Relaxed surfaces of Zr2MnFe3 (R-3m)

Miller indices refer to the conventional cell with roughly a = 5.0 Å, c = 12.5 Å. A slab's termination, or an adsorbate's site, needn't be the most stable one. Unless it was free, the lattice is the bulk crystal's, which may come from another functional.

A (0001) slab (9 Fe, 3 Mn and 6 Zr atoms, net moment 24.2 μB), relaxed in r2SCAN with the first 6 atoms held:
18
Lattice="5.002 0 0 -2.501 4.3319 0 0 0 26" pbc="T T F"
Zr 0 2.888 11.688
Mn 0 0 12.219
Zr 2.501 1.444 12.75
Fe 0 1.444 14.312
Fe -1.251 3.61 14.312
Fe 1.251 3.61 14.312
Zr 0 0 7.583
Mn 2.501 1.444 7.927
Zr 0 2.888 8.629
Fe 1.251 0.722 10.103
Fe 3.751 0.722 10.103
Fe 2.501 2.888 10.103
Zr 2.501 1.444 15.866
Mn 0 2.888 16.404
Zr 0 0 17.036
Fe 2.501 0.024 18.427
Fe 1.272 2.154 18.427
Fe 3.73 2.154 18.427

A (0001) slab (18 Fe, 6 Mn and 12 Zr atoms, net moment 48.5 μB), relaxed in r2SCAN with the first 16 atoms held:
36
Lattice="5.002 0 0 0 8.6638 0 0 0 27.5628" pbc="T T F"
Zr 0 2.888 11.688
Zr 2.501 7.22 11.688
Mn 0 0 12.219
Mn 2.501 4.332 12.219
Zr 2.501 1.444 12.75
Zr 0 5.776 12.75
Fe 0 1.444 14.312
Fe 1.251 3.61 14.312
Fe 3.752 3.61 14.312
Fe 2.501 5.776 14.312
Fe 1.251 7.942 14.312
Fe 3.752 7.942 14.312
Zr 2.501 1.444 15.875
Zr 0 5.776 15.875
Mn 0 2.888 16.406
Mn 2.501 7.22 16.406
Zr 0 0.003 7.633
Mn 2.501 1.388 7.974
Mn 0 5.874 7.965
Zr 0 2.967 8.611
Zr 2.501 7.146 8.62
Fe 1.248 0.725 10.108
Fe 3.754 0.725 10.108
Fe 2.501 2.889 10.103
Fe 1.243 5.057 10.113
Fe 3.759 5.057 10.113
Fe 0 7.219 10.135
Zr 0 8.659 16.867
Zr 2.501 4.333 17.101
Fe 2.501 0.008 18.479
Fe 1.221 2.077 18.476
Fe 3.781 2.077 18.476
Fe 0 4.348 18.534
Fe 1.19 6.552 18.465
Fe 3.812 6.552 18.465
Zr 0 0 19.901

A (10-11) slab (9 Fe, 3 Mn and 6 Zr atoms, net moment 24.4 μB), relaxed in r2SCAN with the first 6 atoms held:
18
Lattice="5.002 0 0 -2.501 4.4296 0 0 0 25.7476" pbc="T T F"
Mn 2.501 1.412 11.595
Fe -1.251 3.627 11.595
Fe 1.251 3.627 11.595
Zr 0 1.381 13.133
Fe 0 4.333 13.643
Zr 2.501 2.856 14.152
Mn 2.501 4.417 7.414
Fe 1.245 2.194 7.664
Fe 3.757 2.194 7.664
Zr 0 4.389 8.937
Fe 2.501 2.931 9.567
Zr 0 1.432 10.073
Fe 1.258 0.607 15.712
Fe 3.744 0.607 15.712
Mn 0 2.834 15.713
Zr 2.501 2.809 17.176
Fe 0 1.296 17.727
Zr 0 4.294 18.17

A (01-15) slab (30 Fe, 10 Mn and 20 Zr atoms, net moment 82.8 μB), relaxed in r2SCAN:
60
Lattice="5.002 0 0 0 16.6927 0 0 0 25.8671" pbc="T T F"
Fe 2.501 3.009 7.644
Zr 2.501 15.408 8.322
Zr 0 6.987 8.365
Mn 2.501 5.408 8.498
Mn 0 13.78 8.496
Fe 1.286 1.238 8.687
Fe 3.716 1.238 8.687
Fe 1.23 9.565 8.662
Fe 3.772 9.565 8.662
Zr 0 3.845 8.805
Zr 2.501 12.264 8.902
Fe 2.501 7.743 9.688
Fe 0 16.085 9.706
Zr 2.501 3.221 10.504
Zr 0 11.575 10.507
Fe 1.245 5.874 10.717
Fe 3.757 5.874 10.717
Mn 2.501 10.068 10.747
Fe 1.259 14.219 10.714
Fe 3.743 14.219 10.714
Mn 0 1.701 10.781
Zr 0 8.531 11.048
Zr 2.501 0.179 11.064
Fe 0 4.004 11.839
Fe 2.501 12.355 11.828
Zr 2.501 7.814 12.685
Zr 0 16.155 12.69
Fe 1.252 2.131 12.944
Fe 3.75 2.131 12.944
Mn 0 6.303 12.934
Fe 1.252 10.475 12.923
Fe 3.75 10.475 12.923
Mn 2.501 14.649 12.934
Zr 2.501 4.792 13.182
Zr 0 13.144 13.177
Fe 2.501 0.251 14.039
Fe 0 8.603 14.028
Zr 0 4.075 14.819
Zr 2.501 12.428 14.803
Mn 2.501 2.538 15.121
Mn 0 10.905 15.086
Fe 1.245 6.733 15.15
Fe 3.757 6.733 15.15
Fe 1.259 15.08 15.154
Fe 3.743 15.08 15.154
Zr 0 1.031 15.361
Zr 2.501 9.386 15.364
Fe 2.501 4.863 16.179
Fe 0 13.214 16.161
Zr 2.501 0.342 16.965
Zr 0 8.762 17.062
Fe 1.23 3.041 17.205
Fe 3.772 3.041 17.205
Fe 1.286 11.368 17.18
Fe 3.716 11.368 17.18
Mn 2.501 7.198 17.369
Mn 0 15.519 17.371
Zr 0 5.619 17.502
Zr 2.501 13.891 17.545
Fe 2.501 9.597 18.223

A (10-14) slab (15 Fe, 5 Mn and 10 Zr atoms, net moment 39 μB), relaxed in r2SCAN with the first 12 atoms held:
30
Lattice="5.002 0 0 0 7.1342 0 0 0 26.4484" pbc="T T F"
Fe 1.251 1.694 11.314
Fe 3.752 1.694 11.314
Zr 0 4.364 11.32
Zr 2.501 6.157 11.308
Fe 2.501 3.447 12.585
Mn 0 7.014 12.585
Zr 2.501 0.737 13.863
Zr 0 2.53 13.851
Fe 1.251 5.201 13.857
Fe 3.752 5.201 13.857
Mn 2.501 3.387 15.128
Fe 0 6.954 15.128
Mn 0 0.016 7.414
Fe 2.501 3.545 7.599
Zr 2.501 0.835 8.788
Zr 0 2.727 8.752
Fe 1.248 5.325 8.815
Fe 3.754 5.325 8.815
Mn 2.501 3.491 10.036
Fe 0 7.085 10.003
Fe 1.248 1.574 16.409
Fe 3.754 1.574 16.409
Zr 0 4.261 16.371
Zr 2.501 6.047 16.378
Fe 2.501 3.275 17.698
Mn 0 6.953 17.737
Fe 1.254 5.047 18.794
Fe 3.748 5.047 18.794
Zr 2.501 0.595 18.898
Zr 0 2.479 18.884

A (01-12) slab (18 Fe, 6 Mn and 12 Zr atoms, net moment 48 μB), relaxed in r2SCAN with the first 14 atoms held:
36
Lattice="7.1342 0 0 0.12 7.1332 0 0 0 25.6983" pbc="T T F"
Zr 6.397 2.783 11.066
Zr 2.89 6.349 11.066
Mn 0.12 0.118 11.953
Fe 1.933 1.901 11.953
Mn 3.747 3.685 11.953
Fe 5.561 5.468 11.953
Zr 4.604 1.02 12.841
Zr 1.097 4.587 12.841
Fe 1.933 0.147 13.736
Fe 0.18 1.931 13.736
Fe 5.561 3.714 13.736
Fe 3.807 5.497 13.736
Zr 2.89 2.841 14.632
Zr 6.517 6.408 14.632
Zr 2.834 2.786 7.711
Mn 3.557 0.09 8.332
Mn 0.15 3.555 8.33
Fe 5.384 1.912 8.515
Fe 2.003 5.351 8.515
Zr 0.885 0.871 9.224
Zr 4.71 4.631 9.312
Fe 5.422 0.097 10.172
Fe 3.667 1.881 10.183
Fe 1.943 3.636 10.181
Fe 0.19 5.421 10.171
Mn 3.766 0.195 15.511
Fe 5.583 1.981 15.518
Mn 0.214 3.721 15.509
Fe 2.023 5.5 15.488
Zr 1.208 0.978 16.439
Zr 4.627 4.757 16.437
Fe 5.654 0.278 17.235
Fe 3.88 2.085 17.233
Fe 2.016 3.721 17.232
Fe 0.244 5.52 17.23
Zr 6.517 2.901 17.998

A (11-20) slab (15 Fe, 5 Mn and 10 Zr atoms, net moment 39.6 μB), relaxed in r2SCAN with the first 12 atoms held:
30
Lattice="5.0869 0 0 0.1682 7.1322 0 0 0 26.2546" pbc="T T F"
Mn 0 0 11.252
Fe 2.543 0 11.252
Zr 3.884 2.679 11.252
Zr 1.371 4.453 11.252
Fe 1.314 1.783 12.502
Fe 3.941 5.349 12.502
Zr 3.83 0.887 13.753
Fe 0.084 3.566 13.753
Mn 2.628 3.566 13.753
Zr 1.425 6.245 13.753
Fe 1.314 1.783 15.003
Fe 3.941 5.349 15.003
Fe 1.222 1.652 7.633
Fe 4.033 5.48 7.633
Zr 3.817 0.941 8.73
Mn 2.628 3.566 8.708
Zr 1.438 6.191 8.73
Fe 0.084 3.566 8.803
Fe 1.307 1.77 9.99
Fe 3.948 5.362 9.99
Zr 3.888 2.678 16.236
Zr 1.367 4.454 16.236
Mn 0 0 16.272
Fe 2.543 0 16.274
Fe 1.324 1.735 17.536
Fe 3.931 5.398 17.536
Fe 0.084 3.566 18.542
Zr 3.856 0.911 18.693
Zr 1.399 6.222 18.693
Mn 2.628 3.566 18.796

A (11-23) slab (30 Fe, 10 Mn and 20 Zr atoms, net moment 81.5 μB), relaxed in r2SCAN:
60
Lattice="5.0869 0 0 -0.1682 16.6148 0 0 0 25.7361" pbc="T T F"
Fe 1.061 14.773 7.657
Zr 3.787 1.836 8.303
Zr 1.19 10.209 8.313
Mn -0.032 4.504 8.509
Fe 1.274 0.324 8.607
Fe 3.766 8.688 8.648
Mn 2.456 12.798 8.55
Fe 2.545 4.42 8.722
Fe -0.035 12.819 8.712
Zr 3.697 15.416 8.828
Zr 1.298 7.17 8.894
Fe 1.279 2.599 9.64
Fe 3.782 10.929 9.674
Zr 3.854 6.404 10.455
Zr 1.199 14.699 10.475
Fe 0.062 0.716 10.704
Mn 2.625 0.727 10.692
Fe 1.309 4.881 10.697
Mn 0.028 9.037 10.695
Fe 2.543 9.036 10.705
Fe 3.766 13.19 10.737
Zr 3.882 3.345 10.987
Zr 1.272 11.66 11.015
Fe 1.319 7.139 11.771
Fe 3.771 15.442 11.796
Zr 1.365 2.602 12.59
Zr 3.835 10.907 12.61
Mn 2.628 5.243 12.848
Fe 3.941 1.092 12.868
Fe 0.085 5.244 12.85
Fe 1.314 9.399 12.868
Mn 0 13.556 12.888
Fe 2.543 13.555 12.886
Zr 3.879 7.892 13.127
Zr 1.262 16.197 13.146
Fe 3.944 3.356 13.94
Fe 1.309 11.66 13.965
Zr 1.356 7.139 14.721
Zr 3.832 15.454 14.749
Mn 0.17 1.457 15.044
Fe 2.734 1.468 15.032
Fe 3.948 5.609 14.999
Fe 0.085 9.763 15.031
Mn 2.599 9.762 15.041
Fe 1.319 13.918 15.039
Zr 1.428 4.1 15.261
Zr 3.861 12.395 15.281
Fe 3.933 7.87 16.062
Fe 1.348 16.2 16.096
Zr 1.329 11.629 16.842
Zr 4.018 3.383 16.908
Fe 2.662 5.98 17.024
Fe 0.083 14.378 17.014
Fe 1.522 1.861 17.13
Fe 3.949 10.111 17.088
Mn 0.172 6.001 17.186
Mn 2.66 14.295 17.227
Zr 4.096 0.348 17.433
Zr 1.438 8.59 17.423
Fe 1.566 4.026 18.079

A (02-21) slab (30 Fe, 10 Mn and 20 Zr atoms, net moment 80.7 μB), relaxed in r2SCAN:
60
Lattice="8.8591 0 0 2.8242 9.5971 0 0 0 25.6723" pbc="T T F"
Mn 0.02 0 7.461
Zr 5.845 3.49 8.315
Zr 7.274 8.286 8.295
Fe 6.698 0.625 8.648
Fe 2.22 0.625 8.673
Fe 2.949 3.079 8.664
Fe 3.627 5.411 8.661
Fe 8.115 5.444 8.672
Fe 4.335 7.867 8.669
Zr 8.862 2.604 8.807
Zr 10.282 7.408 8.811
Mn 4.452 1.295 9.639
Mn 5.855 6.097 9.624
Zr 2.858 9.59 10.438
Zr 1.444 4.788 10.455
Fe 2.216 1.957 10.703
Fe 6.66 1.966 10.683
Fe 7.351 4.338 10.677
Fe 3.628 6.75 10.702
Fe 8.064 6.767 10.68
Fe 8.769 9.137 10.685
Zr 4.412 3.916 10.99
Zr 5.823 8.712 10.981
Mn 8.863 2.607 11.748
Mn 10.273 7.406 11.748
Zr 4.466 1.291 12.582
Zr 5.881 6.091 12.583
Fe 1.509 0.86 12.836
Fe 2.216 3.26 12.839
Fe 6.645 3.257 12.839
Fe 2.921 5.658 12.836
Fe 3.625 8.056 12.833
Fe 8.056 8.059 12.834
Zr 7.411 0.428 13.09
Zr 8.82 5.225 13.09
Mn 4.428 3.91 13.925
Mn 5.837 8.71 13.924
Zr 8.878 2.604 14.691
Zr 10.289 7.4 14.682
Fe 5.932 2.179 14.987
Fe 6.637 4.55 14.993
Fe 2.214 4.566 14.97
Fe 7.35 6.978 14.996
Fe 3.626 9.36 14.969
Fe 8.041 9.351 14.989
Zr 2.984 1.727 15.234
Zr 4.398 6.528 15.217
Mn 7.425 0.424 16.033
Mn 8.845 5.219 16.049
Zr 4.419 3.909 16.861
Zr 5.839 8.712 16.865
Fe 0.797 1.094 16.999
Fe 5.179 1.094 17.024
Fe 1.506 3.45 17.003
Fe 2.215 5.905 17.011
Fe 6.586 5.872 17.001
Fe 2.893 8.238 17.008
Zr 7.427 3.03 17.377
Zr 8.856 7.827 17.357
Mn 2.998 1.719 18.211

A (10-17) slab (42 Fe, 14 Mn and 28 Zr atoms, net moment 112.4 μB), relaxed in r2SCAN:
84
Lattice="5.002 0 0 0 21.8817 0 0 0 26.6062" pbc="T T F"
Fe 2.501 2.469 7.624
Zr 2.501 6.956 7.897
Zr 0 18.019 7.854
Mn 0 20.954 8.21
Mn 2.501 9.867 8.268
Fe 1.247 15.503 8.41
Fe 3.755 15.503 8.41
Fe 1.277 4.486 8.454
Fe 3.725 4.486 8.454
Zr 0 1.944 8.95
Zr 2.501 12.734 8.903
Fe 2.501 17.412 9.141
Fe 0 6.398 9.224
Zr 2.501 0.071 9.36
Zr 0 10.876 9.369
Mn 0 13.812 9.869
Fe 1.231 19.377 9.935
Fe 3.771 19.377 9.935
Mn 2.501 2.93 10.029
Fe 1.272 8.366 10.018
Fe 3.73 8.366 10.018
Zr 0 16.751 10.614
Zr 2.501 5.806 10.72
Fe 2.501 10.375 10.798
Fe 0 21.392 10.759
Zr 2.501 14.987 10.982
Zr 0 4.075 11.121
Fe 1.253 12.386 11.583
Fe 3.749 12.386 11.583
Mn 2.501 17.908 11.606
Fe 1.253 1.47 11.655
Fe 3.749 1.47 11.655
Mn 0 6.952 11.717
Zr 2.501 20.775 12.229
Zr 0 9.81 12.28
Fe 0 14.388 12.409
Fe 2.501 3.455 12.526
Zr 0 19.036 12.644
Zr 2.501 8.084 12.754
Fe 1.251 16.412 13.24
Fe 3.751 16.412 13.24
Mn 0 0 13.303
Mn 2.501 10.941 13.303
Fe 1.251 5.47 13.366
Fe 3.751 5.47 13.366
Zr 2.501 13.798 13.852
Zr 0 2.846 13.962
Fe 2.501 18.427 14.081
Fe 0 7.494 14.197
Zr 0 12.072 14.326
Zr 2.501 1.106 14.377
Mn 0 14.93 14.889
Mn 2.501 3.974 15
Fe 1.253 9.496 15.023
Fe 3.749 9.496 15.023
Fe 1.253 20.411 14.952
Fe 3.749 20.411 14.952
Zr 0 17.807 15.485
Zr 2.501 6.895 15.625
Fe 0 0.49 15.847
Fe 2.501 11.507 15.808
Zr 2.501 16.076 15.887
Zr 0 5.131 15.992
Fe 1.272 13.516 16.588
Fe 3.73 13.516 16.588
Mn 2.501 18.952 16.578
Fe 1.231 2.505 16.671
Fe 3.771 2.505 16.671
Mn 0 8.069 16.737
Zr 0 11.006 17.237
Zr 2.501 21.811 17.246
Fe 0 15.484 17.382
Fe 2.501 4.47 17.465
Zr 2.501 9.147 17.703
Zr 0 19.937 17.656
Fe 1.247 6.379 18.196
Fe 3.755 6.379 18.196
Fe 1.277 17.396 18.152
Fe 3.725 17.396 18.152
Mn 2.501 12.015 18.338
Mn 0 0.928 18.397
Zr 2.501 14.926 18.709
Zr 0 3.862 18.752
Fe 2.501 19.413 18.982

A (21-31) slab (42 Fe, 14 Mn and 28 Zr atoms, net moment 112.2 μB), relaxed in r2SCAN:
84
Lattice="5.0869 0 0 0.5047 21.9735 0 0 0 26.365" pbc="T T F"
Fe 3.849 4.875 7.654
Zr 4.1 9.682 7.865
Zr 1.696 20.667 7.851
Mn 0.178 7.032 8.284
Mn 2.952 18 8.26
Fe 1.405 1.556 8.416
Fe 2.78 7.033 8.425
Fe 4.199 12.53 8.427
Fe 0.422 18.039 8.479
Zr 1.36 4.396 8.882
Zr 4.188 15.328 8.902
Fe 4.249 20.004 9.14
Fe 1.498 9.003 9.164
Zr 3.901 2.517 9.259
Zr 1.618 13.473 9.288
Mn 0.012 0.002 9.941
Fe 3.954 5.495 9.921
Fe 1.659 16.431 9.88
Fe 3.032 21.969 9.947
Fe 0.265 10.98 9.97
Mn 2.826 10.991 9.959
Zr 4.005 8.401 10.59
Zr 1.691 19.363 10.561
Fe 1.318 2.046 10.736
Fe 4.12 13.018 10.753
Zr 4.212 17.621 10.928
Zr 1.435 6.661 10.964
Mn 2.638 4.038 11.524
Fe 5.175 4.041 11.539
Fe 2.888 15.019 11.509
Mn 5.429 15.016 11.504
Fe 1.496 9.551 11.6
Fe 4.27 20.529 11.568
Zr 3.823 1.447 12.161
Zr 1.541 12.431 12.179
Fe 1.648 17.038 12.339
Fe 3.953 6.059 12.375
Zr 4.058 10.711 12.607
Zr 1.754 21.69 12.582
Fe 1.314 2.59 13.182
Fe 2.721 8.09 13.201
Mn 5.263 8.091 13.2
Fe 4.11 13.577 13.182
Mn 2.956 19.063 13.165
Fe 5.498 19.064 13.164
Zr 1.378 5.464 13.783
Zr 4.161 16.443 13.758
Fe 1.484 10.116 14.026
Fe 4.266 21.095 13.99
Zr 3.892 3.734 14.204
Zr 1.592 14.722 14.186
Fe 2.54 1.139 14.826
Mn 5.076 1.143 14.841
Fe 3.949 6.625 14.797
Fe 1.636 17.603 14.765
Mn 2.79 12.138 14.861
Fe 5.332 12.135 14.856
Zr 4.007 9.533 15.437
Zr 1.697 20.493 15.401
Fe 1.31 3.134 15.629
Fe 4.099 14.136 15.612
Zr 1.441 7.791 15.804
Zr 4.214 18.753 15.775
Mn 2.616 5.179 16.424
Fe 5.187 5.184 16.418
Fe 2.867 16.174 16.395
Mn 5.393 16.163 16.406
Fe 4.265 21.659 16.444
Fe 1.473 10.722 16.485
Zr 3.814 2.663 17.106
Zr 1.515 13.681 17.077
Fe 3.97 7.15 17.225
Fe 1.634 18.151 17.201
Zr 1.267 0.785 17.483
Zr 4.031 11.826 17.463
Fe 1.223 3.625 17.949
Fe 2.711 9.115 17.886
Fe 4.02 14.624 17.938
Fe 5.439 20.121 17.94
Mn 5.267 9.154 18.105
Mn 2.954 20.122 18.081
Zr 1.437 6.487 18.514
Zr 4.119 17.472 18.5
Fe 3.865 0.305 18.711

A (20-25) slab (42 Fe, 14 Mn and 28 Zr atoms, net moment 111.8 μB), relaxed in r2SCAN:
84
Lattice="10.0041 0 0 -2.501 11.0576 0 0 0 26.4837" pbc="T T F"
Mn 10.001 0.004 7.423
Zr 7.492 6.373 7.846
Zr 2.509 6.282 7.874
Fe 2.483 3.435 8.4
Fe 7.516 3.464 8.381
Fe 1.288 8.926 8.416
Fe 3.711 8.927 8.417
Fe -1.29 8.963 8.453
Fe 6.289 8.964 8.455
Zr 2.509 0.52 8.929
Zr 7.493 0.526 8.93
Mn -0.007 6.909 9.133
Mn 5.007 6.912 9.139
Zr -0.002 2.37 9.316
Zr 5.003 2.438 9.31
Fe 2.501 10.467 9.905
Fe 7.502 10.469 9.943
Fe 1.255 4.894 9.962
Fe 3.744 4.897 9.964
Fe 6.27 4.899 9.962
Fe 8.74 4.896 9.962
Zr 2.501 7.478 10.618
Zr 7.502 7.475 10.629
Mn 2.5 2.806 10.758
Mn 7.504 2.809 10.756
Zr 0.001 9.233 10.988
Zr 5 9.235 10.988
Fe 1.252 0.783 11.58
Fe 3.749 0.779 11.565
Fe 6.254 0.78 11.566
Fe 8.752 0.784 11.58
Fe -0.001 6.288 11.613
Fe 5.002 6.293 11.614
Zr 0.002 3.357 12.226
Zr 5.001 3.359 12.22
Mn 2.5 9.792 12.411
Mn 7.503 9.792 12.419
Zr 2.503 5.105 12.627
Zr 7.501 5.1 12.631
Fe 2.501 2.185 13.242
Fe 7.503 2.185 13.242
Fe -1.252 7.715 13.245
Fe 1.251 7.714 13.242
Fe 3.753 7.714 13.239
Fe 6.253 7.714 13.242
Zr -0.002 10.323 13.857
Zr 5.004 10.328 13.852
Mn 0.001 5.636 14.073
Mn 5.002 5.636 14.065
Zr 0.001 1.012 14.264
Zr 5 1.013 14.258
Fe 1.253 3.592 14.918
Fe 3.75 3.588 14.903
Fe 6.254 3.587 14.903
Fe 8.752 3.591 14.918
Fe 2.502 9.141 14.87
Fe 7.503 9.136 14.87
Zr 2.5 6.195 15.496
Zr 7.505 6.193 15.495
Mn 2.502 1.565 15.726
Mn 7.503 1.562 15.728
Zr 0 7.951 15.866
Zr 5.003 7.953 15.855
Fe 5.003 4.959 16.54
Fe -1.243 10.531 16.52
Fe 1.247 10.534 16.522
Fe 3.765 10.532 16.521
Fe 6.235 10.529 16.522
Fe 0 4.961 16.578
Zr -0.001 1.932 17.174
Zr 5.005 2 17.168
Mn 7.498 8.516 17.345
Mn 2.508 8.519 17.351
Zr 7.513 3.845 17.554
Zr 2.493 3.851 17.555
Fe 3.791 6.465 18.031
Fe 6.216 6.464 18.029
Fe 2.519 0.936 18.083
Fe 7.491 0.907 18.102
Fe -1.21 6.502 18.066
Fe 1.213 6.503 18.067
Zr -0.008 9.146 18.61
Zr 5.013 9.055 18.638
Mn 5.005 4.367 19.061

A (11-26) slab (42 Fe, 14 Mn and 28 Zr atoms, net moment 113.6 μB), relaxed in r2SCAN:
84
Lattice="8.6638 0 0 -2.8879 13.0471 0 0 0 26.2382" pbc="T T F"
Fe 3.66 9.922 7.615
Fe -0.846 10.059 7.652
Zr 5.76 8.025 7.958
Zr 2.941 0.923 8.057
Mn 5.801 1.177 8.244
Mn -0.017 7.726 8.241
Fe 2.948 4.506 8.404
Fe 5.748 10.899 8.423
Zr -0.04 0.712 8.773
Zr 2.863 7.329 8.751
Fe 5.016 5.444 9.118
Fe 0.752 5.405 9.194
Fe -0.822 11.849 9.195
Fe 3.619 11.883 9.179
Zr 7.224 3.477 9.436
Zr 1.424 10.038 9.424
Mn 1.44 3.014 9.782
Fe 7.224 6.375 9.896
Mn 4.309 9.57 9.943
Fe 1.447 12.846 9.929
Zr 4.315 2.713 10.262
Zr -1.448 9.239 10.359
Fe 2.143 0.745 10.741
Fe 6.512 0.782 10.685
Fe 0.733 7.32 10.69
Fe 5.049 7.299 10.714
Zr 2.888 5.321 11.112
Zr 5.758 11.823 11.183
Fe -0.005 1.722 11.483
Mn 5.799 4.978 11.471
Fe 2.877 8.242 11.521
Mn -0.007 11.495 11.567
Zr 0.006 4.636 11.891
Zr 2.864 11.147 11.947
Fe 2.167 2.685 12.271
Fe 6.511 2.687 12.272
Fe 0.716 9.205 12.335
Fe 5.041 9.192 12.348
Zr 4.333 0.722 12.688
Zr -1.438 7.237 12.723
Mn 7.22 0.377 13.119
Fe 4.34 3.649 13.076
Mn 1.444 6.9 13.119
Fe -1.452 10.152 13.162
Zr 4.326 6.564 13.515
Zr 1.443 0.031 13.55
Fe 2.172 4.596 13.903
Fe 6.511 4.608 13.89
Fe 0.721 11.115 13.967
Fe 5.041 11.114 13.966
Zr 0.024 2.653 14.292
Zr 2.882 9.164 14.347
Mn 2.895 2.305 14.671
Fe 0.011 5.559 14.717
Mn 5.753 8.823 14.767
Fe 2.893 12.079 14.756
Zr 5.794 1.978 15.055
Zr 0 8.48 15.126
Fe 3.633 0.009 15.498
Fe 2.155 6.481 15.549
Fe 6.503 6.502 15.524
Fe 5.039 13.019 15.554
Zr 4.336 4.562 15.879
Zr -1.427 11.088 15.976
Fe 1.441 0.955 16.309
Mn 7.243 4.231 16.295
Fe 4.327 7.426 16.343
Mn 1.447 10.786 16.456
Zr 1.464 3.763 16.814
Zr 4.327 10.324 16.802
Fe 3.71 1.952 17.043
Fe 2.136 8.396 17.044
Fe 7.933 1.917 17.059
Fe 6.535 8.357 17.121
Zr 5.816 0.042 17.465
Zr 0.025 6.472 17.487
Fe 5.804 2.902 17.815
Fe -0.06 9.295 17.834
Mn 2.905 6.074 17.997
Mn 5.751 12.624 17.994
Zr -0.054 12.877 18.181
Zr 5.792 5.776 18.281
Fe 3.734 3.742 18.586
Fe -0.773 3.879 18.624
